Relaxed point defects in ZnGa2TeSe3 (P1)

Each is one defect in a periodic cell, named by the atoms that it adds and removes. Nearby atoms may have rearranged, and its site needn't be the most stable one. Unless it was free, the lattice is the bulk crystal's, which may come from another functional.

One interstitial Zn atom (Ga14Se21Te7Zn8, charge +2), loosely relaxed in r2SCAN+rVV10:
50
Lattice="2.8652 8.5034 5.568 8.522 -2.7653 -5.6343 0.1426 5.5865 -11.0829" pbc="T T T"
Ga 8.632 5.636 -13.916
Se 7.199 4.116 -12.659
Se 10.127 7.096 -12.66
Ga 8.604 2.78 -11.255
Zn 5.671 5.447 -11.292
Ga 8.81 8.547 -11.259
Te 7.209 7.035 -9.805
Se 4.281 4.264 -9.685
Se 10.001 9.955 -9.722
Te 7.345 1.25 -9.608
Te 1.727 6.826 -9.552
Ga 5.689 2.809 -8.388
Zn 8.714 5.546 -8.354
Ga 5.712 8.554 -8.252
Se 4.319 1.322 -7.069
Se 4.352 6.949 -7.057
Se 7.264 9.96 -7.056
Se 1.533 4.224 -7.037
Se 7.178 4.223 -6.972
Se 10.061 7.074 -6.995
Se 4.379 12.58 -7.02
Ga 5.784 0.021 -5.636
Zn 2.874 2.707 -5.631
Zn 8.62 2.682 -5.596
Ga 5.795 5.735 -5.552
Zn 2.988 8.434 -5.632
Zn 8.507 8.479 -5.579
Ga 5.86 11.326 -5.594
Se 1.386 1.421 -4.156
Se 7.064 1.467 -4.166
Se 1.564 6.939 -4.192
Te 4.491 4.06 -4.061
Te 10.148 4.123 -4.067
Se 7.093 7.151 -4.117
Te 4.557 9.713 -4.014
Ga 2.789 0.002 -2.782
Ga 8.548 5.731 -2.792
Ga 2.946 11.32 -2.804
Ga 2.942 5.572 -2.65
Se 4.282 1.467 -1.552
Se 7.133 4.19 -1.565
Se 1.454 4.089 -1.478
Se 4.39 7.106 -1.485
Se 10.031 7.179 -1.539
Zn 5.73 5.571 -0.073
Ga 2.932 2.801 -0.035
Ga 3.018 8.4 0.021
Se 4.191 4.313 1.387
Te 7.284 6.961 1.489
Zn 2.839 8.43 5.502

One interstitial Ga atom (Ga15Se21Te7Zn7, charge +3), relaxed in r2SCAN+rVV10:
50
Lattice="2.8652 8.5034 5.568 8.522 -2.7653 -5.6343 0.1426 5.5865 -11.0829" pbc="T T T"
Ga 8.723 5.587 -13.694
Se 7.213 4.104 -12.567
Se 10.166 7.141 -12.574
Ga 8.692 2.822 -11.112
Zn 11.469 11.236 -11.135
Zn 5.894 5.45 -11.026
Ga 8.804 8.389 -11.035
Se 9.981 9.964 -9.66
Se 4.282 4.287 -9.625
Te 7.337 1.271 -9.543
Te 1.729 6.858 -9.526
Te 7.383 6.914 -9.492
Ga 5.715 2.865 -8.303
Ga 5.783 8.527 -8.216
Se 4.268 1.344 -7.052
Se 1.528 4.276 -7.003
Se 7.219 4.313 -7.037
Se 4.346 6.976 -7.017
Se 9.988 7.032 -7.03
Se 7.273 9.983 -6.988
Se 4.426 12.657 -6.941
Zn 2.733 2.631 -5.674
Ga 5.942 5.802 -5.658
Ga 5.641 -0.001 -5.644
Zn 8.606 2.924 -5.629
Zn 8.608 8.477 -5.587
Zn 2.982 8.377 -5.511
Ga 5.885 11.325 -5.522
Se 7.164 1.398 -4.161
Te 4.265 4.296 -4.202
Se 1.437 7.106 -4.068
Se 7.074 7.205 -4.087
Se 1.35 1.484 -4.045
Te 10.185 4.16 -3.989
Te 4.528 9.768 -3.953
Ga 8.569 5.809 -2.851
Ga 2.766 0.004 -2.801
Ga 5.775 2.796 -2.729
Ga 2.888 11.312 -2.661
Ga 2.772 5.803 -2.561
Se 9.992 7.18 -1.452
Se 1.413 4.167 -1.416
Se 7.154 4.277 -1.364
Se 4.361 7.189 -1.411
Se 4.283 1.443 -1.338
Ga 2.931 8.547 0.04
Ga 2.869 2.993 0.101
Zn 5.572 5.695 0.074
Se 4.182 4.368 1.548
Te 7.317 6.938 1.589

One interstitial Ga atom (Ga15Se21Te7Zn7, charge +1), relaxed in r2SCAN+rVV10:
50
Lattice="2.8652 8.5034 5.568 8.522 -2.7653 -5.6343 0.1426 5.5865 -11.0829" pbc="T T T"
Ga 8.644 5.654 -13.82
Se 7.223 4.129 -12.576
Se 10.128 7.136 -12.606
Ga 8.71 2.84 -11.161
Zn 5.808 5.548 -11.129
Ga 8.723 8.457 -11.131
Se 4.34 4.239 -9.651
Te 7.414 1.233 -9.565
Te 7.397 6.892 -9.551
Se 9.982 9.904 -9.642
Te 1.737 6.872 -9.509
Ga 5.797 2.841 -8.316
Ga 5.84 8.492 -8.227
Se 4.344 1.327 -7.096
Se 1.521 4.278 -7.057
Se 7.253 4.318 -7.055
Se 9.997 6.978 -7.065
Se 4.372 6.975 -7.031
Se 7.331 9.919 -6.955
Se 4.419 12.529 -6.936
Zn 2.957 2.825 -5.747
Zn 8.506 2.865 -5.556
Ga 5.835 5.675 -5.624
Zn 2.953 8.382 -5.586
Zn 8.646 8.383 -5.551
Ga 5.688 0.097 -5.521
Ga 5.922 11.267 -5.51
Zn 3.001 13.877 -5.43
Se 1.552 1.346 -4.347
Se 7.091 1.476 -4.132
Te 4.499 4.08 -4.064
Se 1.472 7.085 -4.099
Se 7.083 7.115 -4.131
Te 10.168 4.153 -4.007
Te 4.525 9.714 -3.978
Ga 8.395 5.611 -2.804
Ga 2.991 5.753 -2.802
Ga 2.902 11.261 -2.676
Ga 2.823 0.031 -2.638
Ga 0.903 1.872 -1.769
Se 4.368 1.527 -1.453
Se 7.044 4.117 -1.462
Se 4.442 7.126 -1.444
Se 1.625 4.37 -1.305
Se 9.784 6.999 -1.349
Ga 2.935 8.421 -0.061
Zn 5.736 5.609 0.009
Ga 3.049 2.88 0.09
Se 4.272 4.346 1.532
Te 7.305 6.974 1.619

One interstitial Ga atom (Ga15Se21Te7Zn7, charge +2, atomic moments summing to 0.7 μB), loosely relaxed in r2SCAN+rVV10:
50
Lattice="2.8652 8.5034 5.568 8.522 -2.7653 -5.6343 0.1426 5.5865 -11.0829" pbc="T T T"
Ga 8.663 5.661 -13.827
Se 7.263 4.119 -12.578
Se 10.149 7.12 -12.59
Ga 8.825 2.895 -11.205
Zn 5.854 5.534 -11.121
Ga 8.761 8.449 -11.108
Te 7.273 1.346 -9.708
Se 4.345 4.245 -9.656
Se 10.023 9.904 -9.631
Te 1.723 6.855 -9.527
Te 7.425 6.883 -9.54
Ga 5.726 2.896 -8.21
Ga 5.814 8.454 -8.244
Ga 8.807 -0.181 -8.108
Se 4.328 1.307 -7.047
Se 1.577 4.221 -7.016
Se 7.266 4.32 -7.023
Se 4.36 6.948 -7.008
Se 10.039 6.961 -7.049
Se 7.301 9.907 -6.987
Se 4.428 12.54 -6.936
Zn 2.979 2.809 -5.64
Ga 5.834 5.681 -5.591
Zn 8.558 8.294 -5.642
Zn 2.977 8.386 -5.56
Ga 5.712 0.085 -5.497
Zn 8.495 2.863 -5.511
Ga 5.924 11.255 -5.503
Zn 3.03 13.892 -5.444
Se 1.589 1.276 -4.22
Se 7.079 1.48 -4.103
Se 1.486 7.099 -4.055
Se 7.102 7.105 -4.093
Te 4.545 4.07 -4.001
Te 10.186 4.121 -3.971
Te 4.568 9.693 -3.949
Ga 8.418 5.585 -2.779
Ga 3.036 5.771 -2.79
Ga 2.935 11.251 -2.678
Ga 2.911 -0.084 -2.609
Se 4.351 1.469 -1.457
Se 7.073 4.1 -1.434
Se 4.468 7.144 -1.41
Se 1.658 4.379 -1.281
Se 9.839 6.983 -1.329
Zn 5.721 5.564 0.016
Ga 2.93 8.392 -0.02
Ga 3.025 2.797 0.068
Se 4.243 4.289 1.503
Te 7.351 6.898 1.593

Se in place of one Zn atom (Ga14Se22Te7Zn6, charge +4), loosely relaxed in r2SCAN+rVV10:
49
Lattice="2.8652 8.5034 5.568 8.522 -2.7653 -5.6343 0.1426 5.5865 -11.0829" pbc="T T T"
Ga 8.654 5.517 -13.783
Se 10.106 7.084 -12.631
Se 7.245 3.971 -12.489
Ga 8.672 8.503 -11.295
Ga 8.836 2.812 -11.056
Zn 5.891 5.53 -11.143
Se 4.399 4.221 -9.666
Se 10.148 9.927 -9.733
Te 7.44 6.997 -9.566
Te 7.079 1.107 -9.477
Te 2.039 6.674 -9.29
Ga 5.763 8.562 -8.326
Ga 5.62 2.833 -8.124
Se 7.127 -0.837 -7.566
Se 10.045 6.993 -7.067
Se 4.217 7.091 -7.089
Se 7.281 9.982 -7.06
Se 4.149 1.335 -6.988
Se 7.198 4.272 -7.043
Se 4.504 12.578 -6.962
Se 1.599 4.195 -6.871
Ga 5.742 0.123 -5.68
Ga 5.694 5.577 -5.669
Zn 8.481 8.301 -5.714
Zn 8.563 2.769 -5.58
Zn 2.811 8.39 -5.475
Ga 5.965 11.23 -5.457
Se 3.094 13.991 -5.548
Zn 2.889 2.703 -5.416
Se 6.916 7.152 -4.277
Se 7.148 1.348 -4.134
Se 1.367 1.421 -4.035
Te 10.132 4.195 -4.048
Te 4.533 9.686 -3.973
Te 4.516 4.063 -3.944
Se 1.426 7.033 -3.926
Ga 8.488 5.863 -2.989
Ga 2.96 0.136 -2.788
Ga 2.92 5.626 -2.608
Ga 3.018 11.249 -2.583
Se 7.193 4.396 -1.532
Se 4.402 7.16 -1.465
Se 4.404 1.504 -1.43
Se 1.455 4.1 -1.388
Ga 2.997 2.866 0.004
Zn 5.702 5.674 -0.043
Ga 3.016 8.466 0.011
Se 4.203 4.393 1.441
Te 7.385 6.955 1.513

Se in place of one Zn atom (Ga14Se22Te7Zn6, charge +2), relaxed in r2SCAN+rVV10:
49
Lattice="2.8652 8.5034 5.568 8.522 -2.7653 -5.6343 0.1426 5.5865 -11.0829" pbc="T T T"
Ga 8.601 5.662 -13.789
Se 7.231 4.098 -12.562
Se 10.133 7.116 -12.591
Ga 8.693 8.465 -11.166
Se 11.444 11.205 -11.152
Ga 8.713 2.823 -11.106
Zn 5.82 5.528 -11.134
Se 4.322 4.26 -9.66
Te 7.292 1.249 -9.57
Te 7.409 6.898 -9.554
Te 1.811 6.797 -9.453
Se 9.92 9.906 -9.521
Ga 5.724 2.854 -8.27
Ga 5.785 8.485 -8.285
Se 4.579 12.536 -7.079
Se 4.279 1.341 -7.042
Se 1.57 4.261 -6.963
Se 7.217 4.308 -7.04
Se 4.305 7.004 -7.047
Se 10.05 6.983 -7.035
Se 7.313 9.907 -7.046
Ga 5.742 0.109 -5.589
Zn 2.893 2.737 -5.558
Zn 8.578 2.802 -5.627
Ga 5.793 5.648 -5.608
Zn 8.601 8.377 -5.609
Zn 2.909 8.361 -5.519
Ga 5.985 11.264 -5.531
Se 7.064 7.141 -4.154
Se 1.407 1.46 -4.08
Se 7.112 1.471 -4.14
Te 4.494 4.089 -4.01
Te 10.169 4.156 -4.045
Se 1.446 7.059 -4.033
Te 4.535 9.745 -4.004
Ga 2.913 0.106 -2.787
Ga 8.509 5.725 -2.832
Ga 2.892 5.655 -2.693
Ga 2.983 11.26 -2.592
Se 10.006 7.339 -1.625
Se 4.374 1.497 -1.459
Se 7.142 4.24 -1.481
Se 4.372 7.128 -1.454
Se 1.455 4.128 -1.436
Ga 2.978 2.883 -0.052
Zn 5.688 5.633 -0.044
Ga 3.018 8.481 0.03
Se 4.213 4.316 1.455
Te 7.339 6.962 1.518

Se in place of one Zn atom (Ga14Se22Te7Zn6, charge +1, atomic moments summing to 0.7 μB), relaxed in r2SCAN+rVV10:
49
Lattice="2.8652 8.5034 5.568 8.522 -2.7653 -5.6343 0.1426 5.5865 -11.0829" pbc="T T T"
Ga 8.658 5.696 -13.808
Se 7.246 4.142 -12.599
Se 10.163 7.14 -12.571
Ga 8.709 2.846 -11.156
Zn 5.804 5.53 -11.153
Ga 8.726 8.453 -11.125
Se 4.312 4.256 -9.684
Te 7.315 1.278 -9.614
Te 7.387 6.877 -9.564
Te 1.822 6.85 -9.47
Se 9.856 9.811 -9.413
Ga 5.722 2.861 -8.305
Ga 5.794 8.475 -8.276
Se 4.27 1.371 -7.057
Se 7.217 4.304 -7.052
Se 4.529 12.521 -7.073
Se 1.561 4.236 -6.973
Se 10.059 6.94 -7.011
Se 4.323 6.988 -7.031
Se 7.303 9.895 -7.028
Ga 5.741 0.122 -5.631
Zn 2.89 2.736 -5.55
Zn 8.577 2.804 -5.634
Ga 5.803 5.647 -5.608
Zn 8.612 8.376 -5.621
Ga 5.937 11.293 -5.582
Zn 2.929 8.362 -5.515
Se 8.158 -2.595 -5.402
Se 7.121 1.473 -4.16
Se 7.09 7.121 -4.157
Se 1.436 1.419 -4.077
Se 1.456 7.05 -4.05
Te 4.507 4.082 -4.003
Te 10.172 4.137 -4.034
Te 4.561 9.732 -4.006
Ga 8.531 5.723 -2.813
Ga 2.888 0.011 -2.742
Ga 2.901 5.654 -2.698
Ga 2.977 11.212 -2.602
Se 9.991 7.396 -1.683
Se 4.375 1.48 -1.498
Se 7.173 4.218 -1.468
Se 1.466 4.133 -1.442
Se 4.391 7.108 -1.445
Ga 3.003 2.868 -0.075
Zn 5.718 5.612 -0.033
Ga 3.033 8.456 0.047
Se 4.227 4.299 1.445
Te 7.369 6.966 1.493

Se in place of one Ga atom (Ga13Se22Te7Zn7, charge +3), loosely relaxed in r2SCAN+rVV10:
49
Lattice="2.8652 8.5034 5.568 8.522 -2.7653 -5.6343 0.1426 5.5865 -11.0829" pbc="T T T"
Ga 8.674 5.591 -13.814
Se 7.166 4.113 -12.594
Se 10.131 7.132 -12.643
Ga 8.759 3.035 -11.158
Ga 8.737 8.489 -11.178
Zn 5.848 5.53 -11.085
Se 9.977 9.975 -9.71
Se 4.399 4.212 -9.643
Te 7.433 6.918 -9.572
Te 7.586 1.415 -9.396
Te 1.885 6.579 -9.269
Ga 5.889 8.421 -8.161
Ga 5.79 2.945 -8.137
Se 4.389 1.307 -7.061
Se 1.52 4.415 -7.079
Se 10.077 7.076 -7.036
Se 4.441 12.558 -6.972
Se 7.216 4.454 -6.945
Se 4.409 6.999 -6.911
Se 7.365 9.945 -6.947
Zn 2.992 2.734 -5.657
Zn 8.455 2.816 -5.661
Zn 8.454 8.17 -5.67
Ga 5.821 -0.03 -5.615
Zn 3.008 8.498 -5.572
Ga 5.926 11.29 -5.508
Zn 3.026 13.958 -5.49
Ga 5.821 5.721 -5.433
Se 1.425 1.452 -4.214
Se 7.123 1.383 -4.145
Te 10.154 4.083 -4.11
Se 1.459 7.277 -4.116
Te 4.413 4.101 -3.973
Se 7.135 7.152 -3.966
Te 4.558 9.78 -3.914
Ga 2.749 0.008 -2.789
Ga 2.713 5.703 -2.84
Ga 8.597 5.652 -2.724
Ga 2.896 11.382 -2.727
Se 0.931 4.198 -1.914
Se 7.106 4.172 -1.507
Se 4.239 7.012 -1.478
Se 10.101 7.119 -1.485
Se 4.32 1.458 -1.439
Zn 5.693 5.606 -0.109
Se 2.937 2.806 0.038
Ga 2.962 8.455 -0.009
Se 4.25 4.219 1.489
Te 7.271 6.944 1.533

Se in place of one Ga atom (Ga13Se22Te7Zn7, charge +1), relaxed in r2SCAN+rVV10:
49
Lattice="2.8652 8.5034 5.568 8.522 -2.7653 -5.6343 0.1426 5.5865 -11.0829" pbc="T T T"
Ga 8.647 5.678 -13.825
Se 7.236 4.118 -12.614
Se 10.135 7.129 -12.593
Ga 8.718 2.885 -11.161
Zn 5.809 5.504 -11.15
Ga 8.728 8.491 -11.145
Se 4.323 4.255 -9.66
Se 10.025 9.942 -9.691
Te 7.386 1.325 -9.558
Te 7.373 6.92 -9.587
Te 1.771 6.791 -9.44
Ga 5.747 2.878 -8.262
Ga 5.854 8.493 -8.188
Se 10.021 7.026 -7.05
Se 4.333 1.325 -7.045
Se 1.554 4.296 -7.028
Se 7.216 4.348 -7.015
Se 4.394 6.982 -6.979
Se 7.351 9.947 -6.953
Se 4.416 12.581 -6.963
Ga 5.794 0.029 -5.613
Zn 2.899 2.734 -5.621
Zn 8.521 2.816 -5.623
Ga 5.835 5.683 -5.53
Zn 2.964 8.391 -5.547
Zn 8.642 8.391 -5.538
Ga 5.906 11.293 -5.535
Zn 2.983 13.992 -5.534
Se 1.406 1.419 -4.148
Se 7.091 1.459 -4.145
Te 10.142 4.145 -4.067
Se 1.451 7.117 -4.079
Se 7.126 7.132 -4.077
Te 4.458 4.081 -4.007
Te 4.543 9.743 -3.959
Ga 2.787 -0.04 -2.8
Ga 2.827 5.653 -2.74
Ga 8.536 5.703 -2.732
Ga 2.918 11.309 -2.678
Se 4.367 1.345 -1.598
Se 1.27 4.133 -1.571
Se 7.102 4.185 -1.483
Se 10.05 7.16 -1.497
Se 4.319 7.061 -1.444
Se 3.001 2.922 0.008
Zn 5.692 5.593 -0.029
Ga 2.961 8.477 -0.01
Te 7.323 6.935 1.511
Se 4.277 4.448 1.672

Se in place of one Ga atom (Ga13Se22Te7Zn7, charge +2, atomic moments summing to 0.6 μB), relaxed in r2SCAN+rVV10:
49
Lattice="2.8652 8.5034 5.568 8.522 -2.7653 -5.6343 0.1426 5.5865 -11.0829" pbc="T T T"
Ga 8.655 5.673 -13.829
Se 7.221 4.124 -12.614
Se 10.14 7.134 -12.603
Ga 8.765 2.962 -11.169
Zn 5.837 5.529 -11.13
Ga 8.742 8.501 -11.149
Se 10.026 9.967 -9.692
Se 4.367 4.253 -9.648
Te 7.401 6.933 -9.581
Te 7.474 1.383 -9.492
Te 1.824 6.76 -9.439
Ga 5.766 2.923 -8.191
Ga 5.898 8.478 -8.15
Se 4.354 1.319 -7.059
Se 1.561 4.333 -7.031
Se 7.218 4.41 -6.982
Se 4.403 6.999 -6.957
Se 10.043 7.061 -7.036
Se 4.423 12.533 -6.973
Se 7.396 9.95 -6.91
Zn 8.498 2.792 -5.683
Ga 5.798 0.002 -5.622
Zn 2.928 2.737 -5.643
Ga 5.825 5.713 -5.486
Zn 8.609 8.302 -5.525
Zn 2.99 8.431 -5.55
Ga 5.933 11.292 -5.505
Zn 2.994 13.972 -5.55
Se 1.407 1.415 -4.189
Se 7.093 1.438 -4.158
Te 10.126 4.108 -4.1
Se 1.457 7.191 -4.085
Te 4.445 4.082 -3.997
Se 7.117 7.147 -4.009
Te 4.56 9.752 -3.932
Ga 2.741 -0.04 -2.804
Ga 2.752 5.637 -2.791
Ga 8.535 5.661 -2.731
Ga 2.928 11.345 -2.687
Se 1.066 4.106 -1.782
Se 4.31 1.384 -1.541
Se 7.09 4.169 -1.474
Se 4.26 7.001 -1.454
Se 10.051 7.13 -1.51
Se 2.983 2.875 0.012
Zn 5.685 5.592 -0.037
Ga 2.951 8.453 -0.02
Te 7.304 6.945 1.529
Se 4.275 4.367 1.639

Te in place of one Zn atom (Ga14Se21Te8Zn6, charge +4), relaxed in r2SCAN+rVV10:
49
Lattice="2.8652 8.5034 5.568 8.522 -2.7653 -5.6343 0.1426 5.5865 -11.0829" pbc="T T T"
Ga 8.641 5.554 -13.763
Se 10.114 7.088 -12.603
Se 7.246 3.984 -12.493
Ga 8.649 8.468 -11.261
Ga 8.833 2.815 -11.063
Zn 5.873 5.522 -11.14
Se 4.378 4.235 -9.66
Te 7.413 6.961 -9.553
Se 10.052 9.847 -9.636
Te 7.077 1.147 -9.524
Te 2.022 6.723 -9.292
Ga 5.764 8.55 -8.312
Ga 5.628 2.855 -8.133
Se 7.131 -0.804 -7.596
Se 4.241 7.076 -7.069
Se 7.284 9.982 -7.058
Se 4.158 1.347 -7.003
Se 7.208 4.277 -7.034
Se 10.047 6.961 -7.041
Se 4.55 12.549 -7.019
Se 1.591 4.206 -6.892
Ga 5.742 0.147 -5.682
Ga 5.702 5.583 -5.66
Zn 8.477 8.292 -5.717
Zn 8.575 2.773 -5.581
Zn 2.832 8.375 -5.468
Ga 5.967 11.223 -5.451
Zn 2.89 2.725 -5.44
Se 6.929 7.144 -4.256
Se 7.147 1.37 -4.136
Se 1.383 1.424 -4.05
Te 10.151 4.175 -4.029
Te 4.537 9.681 -3.965
Te 4.519 4.063 -3.945
Se 1.427 7.033 -3.93
Ga 8.494 5.839 -2.99
Ga 2.982 0.137 -2.816
Ga 2.923 5.629 -2.616
Ga 3.016 11.216 -2.558
Se 7.204 4.379 -1.522
Se 4.41 7.154 -1.466
Se 4.409 1.5 -1.437
Se 1.455 4.104 -1.396
Te 11.37 5.722 -0.142
Ga 3.013 2.881 -0.015
Zn 5.713 5.668 -0.049
Ga 3.028 8.446 0.024
Se 4.215 4.383 1.439
Te 7.405 6.959 1.491

Te in place of one Zn atom (Ga14Se21Te8Zn6, charge +2), relaxed in r2SCAN+rVV10:
49
Lattice="2.8652 8.5034 5.568 8.522 -2.7653 -5.6343 0.1426 5.5865 -11.0829" pbc="T T T"
Ga 8.598 5.693 -13.789
Se 7.225 4.12 -12.586
Se 10.131 7.13 -12.568
Ga 8.709 2.853 -11.133
Zn 5.806 5.524 -11.141
Ga 8.661 8.434 -11.129
Se 4.317 4.262 -9.66
Te 7.309 1.287 -9.598
Te 7.378 6.864 -9.54
Te 1.83 6.838 -9.438
Se 9.84 9.826 -9.417
Ga 5.733 2.869 -8.274
Ga 5.786 8.48 -8.277
Se 4.689 12.468 -7.155
Se 4.262 1.377 -7.049
Se 1.56 4.254 -6.965
Se 7.224 4.318 -7.035
Se 10.053 6.941 -7.001
Se 4.299 7.005 -7.043
Se 7.328 9.88 -7.028
Ga 5.735 0.156 -5.609
Zn 8.588 2.815 -5.622
Ga 5.785 5.65 -5.613
Zn 8.62 8.358 -5.591
Zn 2.888 2.759 -5.54
Zn 2.912 8.363 -5.513
Ga 6.01 11.237 -5.518
Se 7.041 7.147 -4.159
Se 1.421 1.444 -4.069
Se 7.113 1.497 -4.147
Te 4.496 4.101 -3.994
Te 10.165 4.158 -4.007
Se 1.447 7.064 -4.036
Te 4.537 9.738 -3.993
Ga 2.973 0.105 -2.815
Ga 8.47 5.729 -2.843
Ga 2.89 5.665 -2.687
Ga 2.973 11.224 -2.559
Se 9.942 7.414 -1.702
Se 4.397 1.508 -1.47
Se 7.141 4.23 -1.466
Se 1.453 4.133 -1.434
Se 4.382 7.13 -1.448
Te 11.254 5.566 -0.152
Ga 2.994 2.889 -0.066
Zn 5.691 5.629 -0.044
Ga 3.03 8.457 0.056
Se 4.22 4.312 1.454
Te 7.373 6.968 1.474

Te in place of one Zn atom (Ga14Se21Te8Zn6, charge +3, atomic moments summing to 0.7 μB), relaxed in r2SCAN+rVV10:
49
Lattice="2.8652 8.5034 5.568 8.522 -2.7653 -5.6343 0.1426 5.5865 -11.0829" pbc="T T T"
Ga 8.603 5.631 -13.788
Se 10.116 7.106 -12.592
Se 7.241 4.051 -12.545
Ga 8.658 8.443 -11.182
Ga 8.775 2.83 -11.093
Zn 5.838 5.513 -11.146
Se 4.347 4.255 -9.656
Te 7.204 1.255 -9.585
Te 7.386 6.899 -9.547
Se 9.927 9.824 -9.496
Te 1.877 6.775 -9.415
Ga 5.765 8.498 -8.286
Ga 5.693 2.876 -8.197
Se 7.309 9.924 -7.055
Se 4.638 12.512 -7.087
Se 4.225 1.358 -7.037
Se 7.228 4.306 -7.018
Se 10.045 6.943 -7.013
Se 4.27 7.024 -7.048
Se 1.577 4.237 -6.942
Ga 5.736 0.141 -5.64
Zn 8.585 2.791 -5.595
Ga 5.751 5.631 -5.623
Zn 8.559 8.333 -5.64
Zn 2.898 2.747 -5.512
Zn 2.869 8.363 -5.503
Ga 6.006 11.225 -5.482
Se 7 7.151 -4.188
Se 1.411 1.446 -4.068
Se 7.113 1.446 -4.138
Te 4.508 4.082 -3.97
Te 10.162 4.164 -4.01
Se 1.438 7.058 -3.987
Te 4.535 9.709 -3.989
Ga 8.498 5.788 -2.896
Ga 2.977 0.135 -2.812
Ga 2.91 5.658 -2.662
Ga 2.991 11.212 -2.552
Se 9.99 7.543 -1.832
Se 4.412 1.51 -1.457
Se 7.179 4.3 -1.486
Se 4.397 7.144 -1.451
Se 1.454 4.131 -1.427
Te 11.277 5.624 -0.17
Ga 2.997 2.885 -0.061
Zn 5.694 5.639 -0.043
Ga 3.028 8.454 0.046
Se 4.209 4.331 1.446
Te 7.373 6.965 1.489

Te in place of one Zn atom (Ga14Se21Te8Zn6, charge +1, atomic moments summing to 0.6 μB), relaxed in r2SCAN+rVV10:
49
Lattice="2.8652 8.5034 5.568 8.522 -2.7653 -5.6343 0.1426 5.5865 -11.0829" pbc="T T T"
Ga 8.67 5.677 -13.853
Se 7.246 4.151 -12.608
Se 10.12 7.146 -12.551
Ga 8.712 2.88 -11.154
Zn 5.794 5.524 -11.163
Ga 8.647 8.405 -11.084
Se 4.317 4.266 -9.66
Te 7.337 1.307 -9.604
Te 7.341 6.828 -9.525
Te 1.816 6.877 -9.489
Se 9.775 9.801 -9.382
Ga 5.748 2.882 -8.284
Ga 5.771 8.473 -8.267
Se 4.724 12.448 -7.191
Se 4.294 1.385 -7.04
Se 1.559 4.265 -6.98
Se 7.234 4.318 -7.02
Se 10.057 6.938 -6.986
Se 4.316 6.982 -7.015
Se 7.317 9.867 -7.002
Ga 5.772 0.162 -5.596
Zn 2.895 2.777 -5.555
Zn 8.586 2.804 -5.621
Ga 5.798 5.667 -5.604
Zn 8.634 8.368 -5.577
Zn 2.911 8.365 -5.532
Ga 6 11.249 -5.517
Se 7.054 7.149 -4.155
Se 1.442 1.453 -4.071
Se 7.116 1.521 -4.129
Te 4.505 4.104 -3.992
Te 10.158 4.164 -4.015
Se 1.456 7.076 -4.039
Te 4.514 9.76 -3.994
Ga 2.984 0.123 -2.78
Ga 8.472 5.742 -2.825
Ga 2.9 5.676 -2.687
Ga 2.943 11.245 -2.563
Se 9.951 7.383 -1.681
Se 4.396 1.541 -1.455
Se 1.476 4.157 -1.429
Se 7.152 4.229 -1.444
Se 4.394 7.131 -1.433
Te 11.013 5.282 -0.37
Ga 2.968 2.888 -0.007
Zn 5.72 5.635 -0.02
Ga 3.039 8.462 0.067
Se 4.245 4.332 1.454
Te 7.39 6.999 1.487

Te in place of one Ga atom (Ga13Se21Te8Zn7, charge +3), loosely relaxed in r2SCAN+rVV10:
49
Lattice="2.8652 8.5034 5.568 8.522 -2.7653 -5.6343 0.1426 5.5865 -11.0829" pbc="T T T"
Ga 8.649 5.628 -13.802
Se 7.165 4.124 -12.602
Se 10.131 7.138 -12.636
Ga 8.749 3.012 -11.178
Ga 8.743 8.491 -11.163
Zn 5.852 5.523 -11.066
Se 9.993 9.964 -9.691
Se 4.364 4.246 -9.628
Te 7.446 6.912 -9.57
Te 7.514 1.426 -9.445
Te 1.833 6.611 -9.293
Ga 5.756 2.957 -8.148
Ga 5.948 8.433 -8.134
Se 4.379 1.312 -7.055
Se 1.524 4.361 -7.038
Se 7.205 4.451 -6.965
Se 10.062 7.048 -7.036
Se 4.452 12.546 -6.965
Se 4.421 7.014 -6.927
Se 7.413 9.951 -6.906
Zn 2.945 2.716 -5.651
Zn 8.453 2.83 -5.675
Ga 5.822 -0.026 -5.622
Zn 8.518 8.192 -5.608
Zn 3.006 8.49 -5.573
Ga 5.939 11.286 -5.494
Zn 3.006 13.933 -5.516
Ga 5.818 5.722 -5.444
Se 1.405 1.431 -4.194
Se 7.121 1.402 -4.165
Te 10.151 4.082 -4.113
Se 1.452 7.251 -4.131
Te 4.419 4.077 -3.996
Se 7.129 7.145 -3.969
Te 4.561 9.764 -3.916
Ga 2.731 5.686 -2.872
Ga 2.748 -0.025 -2.813
Ga 8.581 5.643 -2.731
Ga 2.903 11.355 -2.703
Se 0.9 4.194 -1.957
Se 4.343 1.409 -1.49
Se 7.11 4.154 -1.504
Se 4.237 6.984 -1.47
Se 10.091 7.111 -1.497
Zn 5.74 5.62 -0.103
Te 2.871 2.926 0.013
Ga 2.962 8.444 -0.015
Te 7.306 6.94 1.539
Se 4.356 4.337 1.601

Te in place of one Ga atom (Ga13Se21Te8Zn7, charge +1), loosely relaxed in r2SCAN+rVV10:
49
Lattice="2.8652 8.5034 5.568 8.522 -2.7653 -5.6343 0.1426 5.5865 -11.0829" pbc="T T T"
Ga 8.648 5.69 -13.866
Se 7.226 4.203 -12.568
Se 10.153 7.098 -12.566
Ga 8.672 2.835 -11.174
Ga 8.807 8.542 -11.152
Zn 5.75 5.536 -11.115
Se 10.071 9.95 -9.668
Te 7.364 1.283 -9.556
Se 4.315 4.296 -9.577
Te 1.736 6.878 -9.537
Te 7.436 6.912 -9.538
Ga 5.741 2.845 -8.258
Te 5.685 8.641 -8.117
Se 10.052 7.003 -7.06
Se 4.314 1.322 -7.021
Se 1.546 4.232 -6.988
Se 7.217 4.304 -7.001
Se 4.456 12.564 -6.979
Se 4.16 6.63 -6.884
Se 7.635 10.165 -6.892
Ga 5.803 0.035 -5.608
Zn 2.889 2.721 -5.565
Zn 8.55 2.78 -5.611
Ga 5.82 5.571 -5.485
Zn 2.932 8.296 -5.526
Zn 8.679 8.38 -5.548
Ga 5.974 11.359 -5.522
Zn 3.02 13.99 -5.544
Se 1.405 1.432 -4.087
Se 7.065 1.491 -4.138
Te 10.176 4.139 -4.07
Se 1.385 7.083 -4.064
Se 7.13 7.099 -4.133
Te 4.587 9.712 -4.05
Te 4.446 4.044 -3.916
Ga 8.575 5.707 -2.759
Ga 2.829 0.008 -2.747
Ga 2.836 5.684 -2.7
Ga 2.967 11.264 -2.698
Se 4.323 1.46 -1.477
Se 1.382 4.156 -1.494
Se 7.148 4.163 -1.513
Se 4.347 7.176 -1.518
Se 10.051 7.159 -1.493
Zn 5.747 5.682 -0.176
Ga 2.847 2.823 -0.127
Ga 3.001 8.492 0.012
Se 4.083 4.454 1.181
Te 7.298 6.953 1.499
